Relaxed structures from a DFT study of interstitial Al in Zn2SnO4 (P4122)

They can include metastable forms and reference structures, such as a clean host or a free molecule. Learned potentials proposed many of the starting structures, and made any amorphous part.

A periodic cell (AlO64Sn16Zn32, charge +2, net moment 1 μB), relaxed in HSE06:
113
Lattice="6.133 6.133 -8.6148 6.133 -6.133 -8.6148 -6.133 6.133 -8.6148" pbc="T T T"
Zn 4.731 6.153 -23.689
O 4.484 3.185 -21.621
Zn 6.106 4.756 -21.556
O 4.524 6.071 -21.603
O 7.671 3.178 -21.491
O 6.137 4.53 -19.47
O 2.864 4.59 -19.455
Sn 7.481 3.015 -19.436
O 2.926 1.596 -19.282
O 9.041 1.593 -19.312
O 2.944 7.697 -19.279
Zn 4.569 4.55 -18.288
O 7.703 2.917 -17.363
O 1.584 0.062 -17.293
O 1.633 2.887 -17.29
O 1.642 9.094 -17.327
O 4.574 0.043 -17.169
O 10.679 0.062 -17.172
Sn 3.101 1.404 -17.22
Zn 6.132 1.358 -17.232
Sn 9.164 1.404 -17.244
O 1.53 6.167 -17.196
O 4.541 6.175 -17.164
Sn 3.083 7.559 -17.219
O 4.561 2.918 -17.102
Zn 7.695 4.55 -16.176
Zn 1.884 4.264 -15.962
O -0.059 4.589 -15.586
O -0.064 1.61 -15.153
O 3.222 1.593 -15.152
O 9.337 1.595 -15.182
O -0.117 7.721 -15.182
O 3.181 7.696 -15.173
Zn 4.736 -0.026 -15.088
O 6.094 1.504 -15.122
Sn -1.449 3.067 -15.128
Zn 4.814 6.109 -15.06
Sn -1.5 9.229 -15.056
O 9.28 -1.591 -14.966
Sn 4.783 3.015 -15.029
O 6.127 4.53 -14.995
Zn -1.469 6.227 -14.968
O -0.11 10.698 -15.038
O 3.36 4.551 -14.906
Zn 1.559 1.549 -13.997
Zn 7.714 1.548 -14.017
Zn 1.527 7.654 -14.017
Zn 6.139 -1.397 -13.084
O -1.486 3.257 -13.076
O 4.548 -2.91 -12.999
Sn 3.019 -1.45 -12.982
O 4.593 3.178 -12.973
O -1.528 6.047 -12.978
Sn 9.179 -1.441 -12.911
O 1.542 -0.075 -12.903
O 4.575 -0.13 -12.933
O 7.658 -0.086 -12.872
Sn -3.049 4.692 -12.938
Sn 3.113 4.683 -12.868
Zn 6.158 4.756 -12.908
O 1.556 6.003 -12.916
O 4.589 6.058 -12.946
O 7.617 -2.876 -12.774
O 1.583 3.223 -12.85
O 7.779 3.185 -12.843
Zn -0.008 4.736 -12.766
Zn -1.525 1.561 -11.872
Zn 4.572 7.682 -11.852
Zn 4.604 1.521 -11.833
Zn -1.584 7.681 -11.832
O 2.77 -1.582 -10.943
Zn 7.6 0.094 -10.882
O -3.149 4.542 -10.883
Zn 1.317 -0.024 -10.789
Sn 1.46 3.032 -10.771
Sn 7.631 3.096 -10.794
O 0.093 4.527 -10.767
O 2.929 4.54 -10.839
O 6.24 4.565 -10.812
Zn 1.395 6.107 -10.762
O 6.195 -4.523 -10.696
Sn 7.579 -3.065 -10.722
O 0.071 1.559 -10.73
O 2.951 1.563 -10.677
O 6.248 1.588 -10.668
O 0.037 7.637 -10.728
O 6.189 -1.544 -10.264
Zn 4.246 -1.869 -9.887
Zn -1.54 4.547 -9.659
Zn 4.587 4.613 -9.718
O 1.591 0.042 -8.686
O 4.601 0.034 -8.653
O 1.574 2.894 -8.714
O 1.557 6.177 -8.68
Zn 6.132 -4.811 -8.617
O 4.498 -3.245 -8.56
Al 6.132 -0.817 -8.617
Zn -0.001 1.369 -8.617
Sn 3.047 1.427 -8.632
Zn 6.132 1.835 -8.617
O -1.576 2.893 -8.52
O 4.489 2.961 -8.523
Zn 1.538 4.548 -7.575
Zn -4.59 4.614 -7.517
O 3.186 1.564 -6.571
O -0.073 1.56 -6.505
Sn -1.462 3.034 -6.462
O -0.095 4.528 -6.468
O 3.267 -1.544 -6.394
O -2.932 4.54 -6.396
Zn 1.522 1.561 -5.363
O 1.606 -0.062 -4.246
Zn 1.399 0.02 -2.161

A periodic cell (AlO64Sn16Zn32, charge +1), relaxed in HSE06:
113
Lattice="6.133 6.133 -8.6148 6.133 -6.133 -8.6148 -6.133 6.133 -8.6148" pbc="T T T"
Zn 4.753 6.135 -23.716
O 4.538 3.2 -21.641
Zn 6.171 4.771 -21.62
O 4.548 6.041 -21.592
O 7.772 3.19 -21.485
Zn 4.576 7.681 -20.474
O 2.853 4.565 -19.562
O 6.292 4.582 -19.56
Sn 7.605 3.06 -19.423
O 2.924 1.622 -19.288
O 6.21 1.596 -19.345
O 9.07 1.605 -19.294
O 2.95 7.705 -19.264
Zn 4.586 4.528 -18.806
O 1.614 0.123 -17.272
O 4.57 0.159 -17.268
O 7.694 2.93 -17.341
O 1.542 2.967 -17.324
O 4.418 3.202 -17.294
O 4.483 6.032 -17.308
O 1.562 6.207 -17.277
O 1.636 9.052 -17.272
O 10.698 0.082 -17.195
Zn 0.008 1.382 -17.221
Zn 6.201 1.36 -17.235
Sn 9.204 1.443 -17.241
Sn 3.075 1.552 -17.214
Zn -0.007 7.505 -17.204
Sn 3.071 7.536 -17.203
Zn 1.417 4.6 -16.155
Al 4.457 4.609 -16.214
O 5.949 4.893 -15.303
Zn 4.713 -0.13 -15.234
O 6.296 1.201 -15.17
O 3.182 1.434 -15.176
O 9.367 1.565 -15.182
O -0.087 1.587 -15.133
Sn -1.465 3.069 -15.075
O 3.108 4.74 -15.052
Zn -1.425 6.149 -15.063
O -0.059 7.701 -15.122
O 3.316 7.672 -15.146
Sn -1.417 9.2 -15.085
O -0.063 10.701 -15.054
O -0.137 4.58 -14.998
Sn 4.936 2.58 -14.575
Zn 5.012 6.462 -14.555
Zn 1.543 1.533 -14.035
Zn 7.819 1.494 -13.963
Zn 1.581 7.673 -14.012
O 4.575 -2.921 -13.042
Sn 9.175 -1.458 -12.995
Zn 6.127 -1.345 -12.951
O 4.566 -0.026 -12.98
O -1.639 3.194 -13.019
O -1.637 6.057 -12.972
Sn 3.093 -1.427 -12.942
O 1.597 -0.073 -12.901
O 7.712 -0.089 -12.85
O 1.581 3.189 -12.861
Sn 3.029 4.667 -12.949
Zn -0.047 4.762 -12.913
O 1.56 6.051 -12.887
O 7.7 -2.94 -12.847
O 7.652 3.183 -12.807
O 4.54 6.041 -12.77
O 4.543 3.248 -12.613
Zn 6.065 4.705 -12.642
Zn -1.558 7.676 -11.847
Zn 4.571 1.467 -11.657
O 2.953 -1.588 -10.885
O -3.21 4.542 -10.871
O 2.866 4.57 -10.861
Sn 7.539 -3.066 -10.783
O 6.181 -1.572 -10.834
Zn 1.43 0.027 -10.808
Zn 7.52 -0.013 -10.766
Sn 1.422 3.073 -10.781
O 0.043 4.556 -10.848
Zn 1.389 6.125 -10.793
O 6.212 -4.57 -10.71
O 0.062 1.567 -10.728
O 2.892 1.569 -10.654
O 6.239 1.551 -10.654
Sn 7.602 3.043 -10.711
O 6.265 4.561 -10.656
Zn 4.571 -1.547 -9.685
Zn -1.565 4.592 -9.728
Zn 4.525 4.578 -9.694
O 1.562 0.092 -8.707
O 1.575 2.938 -8.723
O 1.615 6.185 -8.734
O 4.538 0.076 -8.558
Zn 0.002 1.367 -8.635
Sn 3.047 1.453 -8.601
O -1.561 2.871 -8.552
O 4.53 -3.189 -8.522
O 4.538 2.924 -8.524
Zn 1.556 -1.52 -7.586
Zn -4.573 4.618 -7.573
Zn 1.561 4.593 -7.579
O 3.224 1.579 -6.546
O 0.044 1.697 -6.543
Sn -1.421 3.098 -6.501
O 3.144 -1.608 -6.374
O -2.911 4.536 -6.402
O -0.057 4.546 -6.446
O 3.21 4.538 -6.412
Zn 1.635 1.556 -5.345
Sn 3.01 -1.458 -4.325
O 1.49 -0.111 -4.259
Zn -1.556 1.649 -3.147
Zn 1.442 0.01 -2.094

A periodic cell (AlO64Sn16Zn32, charge +3), relaxed in DD-RSH-CAM:
113
Lattice="6.133 6.133 -8.6148 6.133 -6.133 -8.6148 -6.133 6.133 -8.6148" pbc="T T T"
O 6.061 4.515 -23.554
Zn 4.754 6.111 -23.622
Sn 3.067 4.642 -21.491
Zn 6.186 4.772 -21.492
O 4.569 5.974 -21.523
O 7.75 3.144 -21.385
Zn 4.599 7.646 -20.432
O 2.906 4.508 -19.456
O 6.266 4.493 -19.418
Sn 7.675 3.062 -19.323
O 2.929 7.721 -19.298
O 9.064 1.446 -19.247
O 2.783 1.56 -19.175
Zn 4.592 4.54 -18.312
O 1.581 2.935 -17.251
O 7.754 2.884 -17.3
O 1.568 6.243 -17.252
Sn 3.086 7.579 -17.263
O 1.573 9.036 -17.318
O 1.579 0.076 -17.19
O 4.574 0.106 -17.153
Sn 3.065 1.446 -17.164
Zn 6.139 1.389 -17.208
Sn 9.239 1.422 -17.175
O 4.557 6.207 -17.223
O 10.705 0.055 -17.098
Zn 0.015 1.377 -17.142
O 4.565 2.907 -17.108
Zn 1.563 4.601 -16.124
Zn 1.553 10.693 -16.113
O 3.274 7.711 -15.221
Zn 4.757 0.012 -15.051
O 3.23 1.607 -15.129
O 6.072 1.578 -15.114
O 9.348 1.567 -15.135
Sn 4.712 3.071 -15.054
Zn -1.378 6.079 -15.107
Zn 4.736 6.108 -15.121
Sn -1.431 9.187 -15.056
O 3.206 -1.613 -14.951
O -0.079 1.559 -15.045
Sn -1.426 3.043 -15.04
O -0.067 4.546 -14.957
O 6.073 4.565 -15
O 9.352 -1.634 -14.921
O 3.215 4.565 -14.942
O -0.091 7.677 -14.715
Zn 1.586 1.543 -13.958
Zn 7.683 1.525 -13.967
Zn 1.8 7.695 -14.033
O 4.567 -2.948 -13.045
O 4.561 -0.09 -12.97
O -1.549 3.205 -12.975
O 4.555 3.223 -13.001
O 4.581 6.056 -12.976
O -1.643 9.16 -12.979
Sn 3.101 -1.467 -12.907
Zn 6.115 -1.377 -12.911
O 7.717 -0.144 -12.868
Sn -3.052 4.624 -12.903
Zn 0.042 4.631 -12.896
Sn 3.11 4.696 -12.905
Zn 6.155 4.755 -12.911
O -1.595 6.076 -12.923
O 7.855 -3.107 -12.753
O 1.623 -0.101 -12.82
O 1.632 3.237 -12.769
O 7.718 3.223 -12.812
O 1.596 6.101 -12.692
Zn -0.308 7.592 -12.606
Zn -2.856 7.59 -12.397
Zn 4.601 1.549 -11.861
O 2.992 -1.635 -10.853
O -3.188 4.539 -10.863
O 6.211 -1.565 -10.826
Zn 7.557 -0.003 -10.777
O 6.247 1.578 -10.758
Sn 7.595 3.072 -10.758
O 6.228 4.561 -10.816
O 0.247 4.708 -10.766
O 2.894 4.692 -10.826
O 0.344 7.546 -10.776
Sn 7.515 -3.056 -10.667
Zn 1.418 -0.005 -10.749
O 0.123 1.61 -10.717
Sn 1.488 3.083 -10.726
Al 1.55 6.113 -10.708
O 6.172 -4.554 -10.641
O 2.975 1.64 -10.641
Zn 4.612 -1.56 -9.651
Zn -1.518 4.639 -9.691
Zn 4.622 4.6 -9.646
O 1.613 6.178 -8.795
O 1.614 0.076 -8.669
Zn -0.005 1.368 -8.659
Zn 6.137 1.388 -8.729
O 1.648 2.938 -8.697
Sn 3.093 1.439 -8.602
O 4.551 -3.216 -8.469
O 4.6 0.096 -8.531
O 4.623 2.889 -8.472
O -1.591 2.954 -8.547
Zn 1.57 -1.561 -7.521
Zn 1.574 4.579 -7.529
O -0.125 1.572 -6.601
O 3.224 1.57 -6.548
Sn -1.432 3.096 -6.503
O -0.052 4.552 -6.398
O 3.236 -1.61 -6.325
Zn 1.437 1.545 -5.561
O 1.726 0.017 -4.243
Zn -1.519 1.541 -3.218
Zn 1.34 -0.015 -2.023

A periodic cell (AlO64Sn16Zn32, charge +1), relaxed in DD-RSH-CAM:
113
Lattice="6.133 6.133 -8.6148 6.133 -6.133 -8.6148 -6.133 6.133 -8.6148" pbc="T T T"
Zn 4.743 6.135 -23.712
O 4.532 3.199 -21.652
Zn 6.168 4.75 -21.611
O 4.541 6.021 -21.587
O 7.772 3.186 -21.465
Zn 4.585 7.678 -20.475
O 2.852 4.56 -19.574
O 6.299 4.573 -19.552
Sn 7.606 3.06 -19.413
O 2.92 1.631 -19.28
O 6.229 1.593 -19.343
O 9.071 1.612 -19.278
O 2.95 7.712 -19.259
Zn 4.581 4.565 -18.793
O 1.621 0.138 -17.275
O 4.566 0.178 -17.263
O 7.703 2.924 -17.343
O 1.55 2.963 -17.335
O 4.387 3.224 -17.305
O 4.468 6.038 -17.293
O 1.566 6.226 -17.278
O 1.642 9.054 -17.292
O 10.696 0.099 -17.193
Zn 0.011 1.396 -17.22
Zn 6.21 1.352 -17.226
Sn 9.211 1.454 -17.235
Sn 3.077 1.559 -17.221
Zn -0.003 7.52 -17.209
Sn 3.069 7.543 -17.21
Zn 1.421 4.613 -16.157
Al 4.472 4.603 -16.205
O 5.948 4.949 -15.316
Zn 4.694 -0.142 -15.228
O 3.184 1.428 -15.181
O 9.365 1.573 -15.188
O 3.301 7.695 -15.161
O 6.253 1.203 -15.133
O -0.1 1.59 -15.129
Sn -1.471 3.067 -15.077
Zn -1.434 6.146 -15.066
O -0.078 7.707 -15.123
Sn -1.43 9.197 -15.086
O -0.081 10.693 -15.051
O -0.147 4.57 -15.002
O 3.12 4.775 -15.046
Sn 4.895 2.577 -14.599
Zn 4.941 6.474 -14.576
Zn 1.533 1.518 -14.025
Zn 7.811 1.481 -13.964
Zn 1.564 7.669 -14.005
O 4.558 -2.926 -13.052
Sn 9.173 -1.471 -12.991
Zn 6.125 -1.362 -12.95
O 4.554 -0.055 -12.974
O -1.639 3.195 -13.032
O -1.632 6.04 -12.97
Sn 3.087 -1.445 -12.933
O 1.6 -0.097 -12.899
O 7.715 -0.11 -12.857
O 1.596 3.19 -12.851
Sn 3.035 4.659 -12.943
Zn -0.038 4.754 -12.916
O 1.573 6.036 -12.884
O 7.707 -2.942 -12.839
O 7.67 3.186 -12.8
O 4.543 6.018 -12.775
O 4.537 3.218 -12.658
Zn 6.081 4.7 -12.674
Zn -1.552 7.671 -11.844
Zn 4.579 1.458 -11.656
O 2.948 -1.599 -10.887
O -3.203 4.533 -10.877
O 2.878 4.556 -10.871
Sn 7.548 -3.061 -10.789
O 6.195 -1.578 -10.832
Zn 1.435 0.023 -10.805
Zn 7.53 -0.015 -10.77
Sn 1.437 3.069 -10.78
O 0.068 4.548 -10.846
Zn 1.41 6.124 -10.789
O 6.227 -4.561 -10.708
O 0.08 1.574 -10.727
O 6.257 1.558 -10.66
Sn 7.61 3.046 -10.721
O 6.274 4.552 -10.683
O 2.898 1.577 -10.647
Zn 4.576 -1.542 -9.684
Zn -1.553 4.597 -9.733
Zn 4.544 4.585 -9.691
O 1.576 0.114 -8.711
O 1.585 2.938 -8.734
O 1.625 6.201 -8.721
O 4.536 0.096 -8.563
Zn 0.012 1.38 -8.621
Sn 3.054 1.467 -8.607
O 4.525 -3.189 -8.51
O -1.571 2.866 -8.54
O 4.536 2.925 -8.512
Zn 1.552 -1.501 -7.583
Zn -4.582 4.621 -7.573
Zn 1.559 4.591 -7.574
O 3.22 1.585 -6.561
O 0.012 1.702 -6.532
Sn -1.429 3.1 -6.5
O -0.075 4.542 -6.452
O 3.152 -1.61 -6.361
O -2.916 4.527 -6.387
O 3.211 4.531 -6.397
Zn 1.618 1.551 -5.353
Sn 3.019 -1.462 -4.319
O 1.513 -0.121 -4.253
Zn -1.55 1.633 -3.143
Zn 1.446 0.008 -2.099

A periodic cell (AlO64Sn16Zn32, charge +2, net moment 1 μB), relaxed in DD-RSH-CAM:
113
Lattice="6.133 6.133 -8.6148 6.133 -6.133 -8.6148 -6.133 6.133 -8.6148" pbc="T T T"
Zn 4.72 6.153 -23.688
O 4.475 3.188 -21.63
Zn 6.105 4.743 -21.554
O 4.518 6.053 -21.601
O 7.68 3.177 -21.477
O 6.158 4.523 -19.466
O 2.86 4.583 -19.465
Sn 7.493 3.015 -19.43
O 6.188 1.515 -19.344
O 2.927 1.6 -19.273
O 9.044 1.599 -19.302
O 2.942 7.706 -19.267
Zn 4.577 4.558 -18.29
O 7.71 2.917 -17.369
O 1.591 0.078 -17.291
O 7.695 0.06 -17.293
O 1.649 2.883 -17.295
O 1.642 9.094 -17.341
O 4.569 0.06 -17.171
O 10.673 0.078 -17.173
Sn 3.104 1.409 -17.22
Zn 6.132 1.369 -17.232
Sn 9.159 1.409 -17.244
O 1.511 6.189 -17.202
O 4.528 6.191 -17.166
Sn 3.079 7.57 -17.216
O 4.554 2.917 -17.096
Zn 7.687 4.558 -16.174
Zn 1.879 4.264 -15.966
O -0.069 4.591 -15.608
O -0.08 1.62 -15.154
O 3.22 1.599 -15.162
O 9.338 1.6 -15.191
O -0.133 7.734 -15.174
O 3.18 7.704 -15.184
Zn 4.724 -0.025 -15.094
O 6.076 1.515 -15.12
Sn -1.459 3.069 -15.137
Zn 4.793 6.105 -15.061
Sn -1.509 9.233 -15.053
O 9.278 -1.601 -14.953
Sn 4.77 3.015 -15.034
O 6.106 4.523 -14.998
Zn -1.481 6.233 -14.969
O -0.126 10.694 -15.037
O 3.353 4.535 -14.897
Zn 1.553 1.536 -13.994
Zn 7.706 1.543 -14.018
Zn 1.523 7.649 -14.014
Zn 6.139 -1.404 -13.102
O -1.487 3.261 -13.095
O 4.54 -2.917 -13.016
Sn 3.023 -1.462 -12.979
O 4.584 3.177 -12.987
O -1.533 6.032 -12.98
Sn 9.176 -1.449 -12.91
O 1.55 -0.097 -12.903
O 4.568 -0.144 -12.941
O 7.664 -0.101 -12.87
Sn -3.044 4.684 -12.94
Sn 3.107 4.671 -12.872
Zn 6.159 4.743 -12.911
O 1.563 5.989 -12.909
O 4.581 6.035 -12.946
O 7.617 -2.871 -12.754
O 1.591 3.216 -12.834
O 7.789 3.188 -12.834
Zn -0.009 4.729 -12.748
Zn -1.515 1.553 -11.871
Zn 4.578 7.669 -11.856
Zn 4.607 1.516 -11.835
Zn -1.575 7.676 -11.832
O 2.778 -1.598 -10.953
Zn 7.612 0.101 -10.881
O -3.147 4.532 -10.897
O 2.931 4.531 -10.852
Zn 1.338 -0.028 -10.788
Sn 1.468 3.033 -10.768
Sn 7.64 3.1 -10.796
O 0.111 4.521 -10.761
O 6.257 4.561 -10.813
Zn 1.406 6.108 -10.756
O 6.211 -4.513 -10.696
Sn 7.59 -3.064 -10.712
O 0.091 1.561 -10.73
O 2.951 1.572 -10.665
O 6.264 1.601 -10.675
O 6.2 -1.542 -10.241
Zn 4.252 -1.869 -9.884
Zn -1.534 4.554 -9.659
Zn 4.591 4.619 -9.717
O 1.603 0.058 -8.684
O 1.585 2.891 -8.722
Zn 6.132 -4.802 -8.617
O 4.482 -3.25 -8.555
Al 6.132 -0.805 -8.617
O 4.62 0.056 -8.647
Zn -0.001 1.378 -8.617
Sn 3.053 1.436 -8.632
Zn 6.132 1.845 -8.617
O -1.586 2.891 -8.514
O 4.488 2.961 -8.508
Zn 1.532 4.554 -7.576
Zn -4.593 4.619 -7.518
O 3.189 1.574 -6.582
O -0.093 1.561 -6.504
Sn -1.471 3.032 -6.468
O -0.113 4.521 -6.474
O 3.271 -1.55 -6.385
O -2.933 4.531 -6.383
Zn 1.513 1.553 -5.364
O 1.613 -0.08 -4.249
Zn 1.411 0.02 -2.162
